Relaxed structures: BaCa2GaO4F

In BaCa2GaO4F, every Ga atom was replaced by Al, Sc or In. Each began in the structure of BaCa2GaO4F, and the atoms and the lattice relaxed within its symmetry.

BaCa2AlO4F (I4/mcm), relaxed in PBEsol (VASP):
{"group": "I4/mcm", "cell": {"a": 6.598, "c": 10.888}, "sites": [["Al", "4b", 0, 0.5, 0.25], ["Ba", "4a", 0, 0, 0.25], ["Ca", "8h", 0.1689, 0.3311, 0.5], ["F", "4c", 0, 0, 0], ["O", "16l", 0.1419, 0.3581, 0.1402]]}

BaCa2AlO4F (I4/mcm), relaxed in r2SCAN (VASP):
{"group": "I4/mcm", "cell": {"a": 6.65, "c": 10.916}, "sites": [["Al", "4b", 0, 0.5, 0.25], ["Ba", "4a", 0, 0, 0.25], ["Ca", "8h", 0.1689, 0.3311, 0.5], ["F", "4c", 0, 0, 0], ["O", "16l", 0.1405, 0.3595, 0.141]]}

BaCa2ScO4F (I4/mcm), relaxed in PBEsol (VASP):
{"group": "I4/mcm", "cell": {"a": 6.679, "c": 11.463}, "sites": [["Ba", "4a", 0, 0, 0.25], ["Ca", "8h", 0.1688, 0.3312, 0.5], ["F", "4c", 0, 0, 0], ["O", "16l", 0.1535, 0.3465, 0.1344], ["Sc", "4b", 0, 0.5, 0.25]]}

BaCa2ScO4F (I4/mcm), relaxed in r2SCAN (VASP):
{"group": "I4/mcm", "cell": {"a": 6.728, "c": 11.548}, "sites": [["Ba", "4a", 0, 0, 0.25], ["Ca", "8h", 0.1686, 0.3314, 0.5], ["F", "4c", 0, 0, 0], ["O", "16l", 0.1526, 0.3474, 0.1343], ["Sc", "4b", 0, 0.5, 0.25]]}

BaCa2InO4F (I4/mcm), relaxed in PBEsol (VASP):
{"group": "I4/mcm", "cell": {"a": 6.665, "c": 11.709}, "sites": [["Ba", "4a", 0, 0, 0.25], ["Ca", "8h", 0.1678, 0.3322, 0.5], ["F", "4c", 0, 0, 0], ["In", "4b", 0, 0.5, 0.25], ["O", "16l", 0.1568, 0.3432, 0.1298]]}

BaCa2InO4F (I4/mcm), relaxed in r2SCAN (VASP):
{"group": "I4/mcm", "cell": {"a": 6.717, "c": 11.769}, "sites": [["Ba", "4a", 0, 0, 0.25], ["Ca", "8h", 0.1676, 0.3324, 0.5], ["F", "4c", 0, 0, 0], ["In", "4b", 0, 0.5, 0.25], ["O", "16l", 0.1556, 0.3444, 0.1301]]}

BaCa2InO4F (I4/mcm), held on the lattice of BaCa2GaO4F, relaxed in HSE06 (VASP):
{"group": "I4/mcm", "cell": {"a": 6.657, "c": 11.151}, "sites": [["Ba", "4a", 0, 0, 0.25], ["Ca", "8h", 0.1639, 0.3361, 0.5], ["F", "4c", 0, 0, 0], ["In", "4b", 0, 0.5, 0.25], ["O", "16l", 0.1577, 0.3423, 0.1295]]}

BaCa2InO4F (I4/mcm), held on the lattice of BaCa2GaO4F, relaxed in PBEsol (VASP):
{"group": "I4/mcm", "cell": {"a": 6.599, "c": 11.107}, "sites": [["Ba", "4a", 0, 0, 0.25], ["Ca", "8h", 0.1625, 0.3375, 0.5], ["F", "4c", 0, 0, 0], ["In", "4b", 0, 0.5, 0.25], ["O", "16l", 0.1592, 0.3408, 0.1285]]}

BaCa2InO4F (I4/mcm), held on the lattice of BaCa2GaO4F, relaxed in r2SCAN (VASP):
{"group": "I4/mcm", "cell": {"a": 6.652, "c": 11.16}, "sites": [["Ba", "4a", 0, 0, 0.25], ["Ca", "8h", 0.1626, 0.3374, 0.5], ["F", "4c", 0, 0, 0], ["In", "4b", 0, 0.5, 0.25], ["O", "16l", 0.1579, 0.3421, 0.1288]]}
